Relaxed crystal structures

ScOF (Fddd), relaxed in r2SCAN:
{"group": "Fddd", "origin": 1, "cell": {"a": 9.292, "b": 10.636, "c": 5.97}, "sites": [["Sc", "16e", 0.1748, 0, 0], ["O", "16f", 0, 0.1244, 0], ["F", "16f", 0, 0.3655, 0]]}

Sc2NF3 (Pn-3m), relaxed in r2SCAN:
{"group": "Pn-3m", "origin": 1, "cell": {"a": 5.114}, "sites": [["Sc", "4b", 0.25, 0.25, 0.25], ["N", "2a", 0, 0, 0], ["F", "6d", 0, 0.5, 0.5]]}

ScOF (Fdd2), relaxed in r2SCAN:
{"group": "Fdd2", "cell": {"a": 8.241, "b": 10.032, "c": 6.611}, "sites": [["Sc", "16b", 0.1965, 0.0126, 0], ["O", "16b", -0.0183, 0.13, 0.0199], ["F", "16b", 0.408, 0.1375, -0.051]]}
